Relaxed structures from a DFT study of atomic C adsorbed on Si-terminated IrSi(011) (axes b < a < c)

They can include metastable forms and reference structures, such as a clean host or a free molecule. Learned potentials proposed many of the starting structures, and made any amorphous part.

A slab (CIr48Si48), relaxed in rev-vdW-DF2 with the first 48 atoms held:
97
Lattice="13.176 0 0 -5.5698 11.9409 0 0 0 22.5" pbc="T T F"
Si 6.923 2.416 6
Si -0.296 2.818 6
Si 2.237 5.401 6
Si 8.194 5.803 6
Si -2.449 8.386 6
Si 3.507 8.788 6
Si 6.04 11.371 6
Si -1.179 11.774 6
Ir 0.398 0.6 6.788
Ir 4.62 2.107 6.788
Ir 8.888 3.585 6.788
Ir -0.066 5.092 6.788
Ir 4.201 6.571 6.788
Ir 8.423 8.078 6.788
Ir -0.485 9.556 6.788
Ir 3.737 11.063 6.788
Ir 6.696 0.194 7.05
Ir 10.963 1.672 7.05
Ir 2.009 3.179 7.05
Ir 6.277 4.657 7.05
Ir -2.677 6.164 7.05
Ir 1.59 7.643 7.05
Ir 5.812 9.15 7.05
Ir -3.096 10.628 7.05
Si 2.703 0.961 7.837
Si 8.66 1.364 7.837
Si 11.193 3.947 7.837
Si 3.973 4.349 7.837
Si 6.506 6.932 7.837
Si -0.713 7.334 7.837
Si 1.82 9.917 7.837
Si 7.777 10.319 7.837
Si 12.434 0.724 8.916
Si 5.215 1.126 8.916
Si 7.747 3.709 8.916
Si 0.528 4.111 8.916
Si 3.061 6.694 8.916
Si 9.018 7.096 8.916
Si -1.625 9.68 8.916
Si 4.331 10.082 8.916
Ir 10.131 0.415 9.704
Ir 1.222 1.894 9.704
Ir 5.444 3.401 9.704
Ir 9.712 4.879 9.704
Ir 0.758 6.386 9.704
Ir 5.025 7.864 9.704
Ir -3.929 9.371 9.704
Ir 0.339 10.849 9.704
Ir 7.526 1.523 9.895
Ir -1.385 2.97 9.936
Ir 2.837 4.494 9.909
Ir 7.114 5.956 9.911
Ir -1.836 7.482 9.923
Ir 2.421 8.928 9.917
Ir 6.64 10.464 9.903
Ir -2.262 11.925 9.917
Si 2.637 11.234 10.621
Si 3.51 2.276 10.714
Si -1.181 5.263 10.748
Si 4.826 5.62 10.742
Si 7.327 8.239 10.721
Si -4.562 11.606 10.746
Si 9.526 2.623 10.771
Si 0.131 8.609 10.799
Si 6.134 2.494 11.841
Si 0.06 2.124 11.897
Si 8.603 5.122 11.886
Si 1.438 5.478 11.887
Si 3.885 8.031 11.86
Si -3.214 8.464 11.895
Si -0.777 11.04 11.905
Si 5.214 11.481 11.898
Ir 6.85 0.249 12.397
Ir 5.927 9.222 12.514
Ir 2.146 3.244 12.554
Ir 6.297 4.816 12.6
Ir -2.528 6.258 12.622
Ir 1.59 7.802 12.635
Ir 3.279 10.245 12.632
Ir -3.091 10.8 12.597
Ir 4.194 1.319 12.749
Ir 10.951 1.81 12.713
Ir 8.35 2.846 12.791
Ir -0.506 4.321 12.798
Ir 3.684 5.829 12.807
Ir 7.988 7.313 12.788
Ir 7.466 11.82 12.809
Ir -0.994 8.868 12.892
Si 1.85 1.046 13.399
Si 4.412 3.588 13.4
Si 10.325 4.032 13.425
Si -0.273 6.588 13.45
Si 5.661 7.012 13.402
Si 8.19 9.585 13.39
Si 9.017 0.617 13.625
Si 1.016 9.981 13.628
C 2.173 11.314 14.173

A slab (CIr48Si48), relaxed in rev-vdW-DF2 with the first 48 atoms held:
97
Lattice="13.176 0 0 -5.5698 11.9409 0 0 0 22.5" pbc="T T F"
Si 6.923 2.416 6
Si -0.296 2.818 6
Si 2.237 5.401 6
Si 8.194 5.803 6
Si -2.449 8.386 6
Si 3.507 8.788 6
Si 6.04 11.371 6
Si -1.179 11.774 6
Ir 0.398 0.6 6.788
Ir 4.62 2.107 6.788
Ir 8.888 3.585 6.788
Ir -0.066 5.092 6.788
Ir 4.201 6.571 6.788
Ir 8.423 8.078 6.788
Ir -0.485 9.556 6.788
Ir 3.737 11.063 6.788
Ir 6.696 0.194 7.05
Ir 10.963 1.672 7.05
Ir 2.009 3.179 7.05
Ir 6.277 4.657 7.05
Ir -2.677 6.164 7.05
Ir 1.59 7.643 7.05
Ir 5.812 9.15 7.05
Ir -3.096 10.628 7.05
Si 2.703 0.961 7.837
Si 8.66 1.364 7.837
Si 11.193 3.947 7.837
Si 3.973 4.349 7.837
Si 6.506 6.932 7.837
Si -0.713 7.334 7.837
Si 1.82 9.917 7.837
Si 7.777 10.319 7.837
Si 12.434 0.724 8.916
Si 5.215 1.126 8.916
Si 7.747 3.709 8.916
Si 0.528 4.111 8.916
Si 3.061 6.694 8.916
Si 9.018 7.096 8.916
Si -1.625 9.68 8.916
Si 4.331 10.082 8.916
Ir 10.131 0.415 9.704
Ir 1.222 1.894 9.704
Ir 5.444 3.401 9.704
Ir 9.712 4.879 9.704
Ir 0.758 6.386 9.704
Ir 5.025 7.864 9.704
Ir -3.929 9.371 9.704
Ir 0.339 10.849 9.704
Ir 7.524 1.503 9.914
Ir -1.378 2.979 9.911
Ir 2.847 4.49 9.943
Ir 7.114 5.971 9.925
Ir -1.845 7.479 9.917
Ir 2.43 8.954 9.918
Ir -2.261 11.935 9.917
Ir 6.661 10.486 9.953
Si 9.491 2.664 10.746
Si -1.173 5.259 10.746
Si 0.142 8.62 10.736
Si 3.494 2.267 10.791
Si 4.831 5.637 10.756
Si 7.312 8.252 10.755
Si 2.62 11.233 10.758
Si -4.519 11.619 10.772
Si 0.125 2.134 11.814
Si -0.725 11.102 11.823
Si 6.151 2.536 11.89
Si 8.594 5.149 11.895
Si 1.457 5.491 11.879
Si 3.907 8.127 11.893
Si -3.252 8.471 11.877
Si 5.227 11.448 11.88
Ir 6.843 0.323 12.62
Ir 10.981 1.858 12.562
Ir 2.131 3.28 12.633
Ir 6.293 4.849 12.627
Ir -2.515 6.267 12.592
Ir 1.595 7.837 12.597
Ir 5.956 9.246 12.607
Ir -3.021 10.861 12.679
Ir 8.384 2.9 12.821
Ir -0.484 4.335 12.81
Ir 3.687 5.869 12.798
Ir 8.007 7.345 12.82
Ir -1.012 8.873 12.777
Ir 3.301 10.319 12.825
Ir 7.45 11.853 12.779
Ir 4.194 1.31 12.868
Si 9.099 0.664 13.431
Si 10.361 4.057 13.409
Si -0.272 6.626 13.421
Si 5.652 7.039 13.424
Si 8.213 9.646 13.426
Si 0.963 10.034 13.427
Si 4.396 3.612 13.454
C 2.765 0.389 13.893
Si 1.254 1.476 13.973
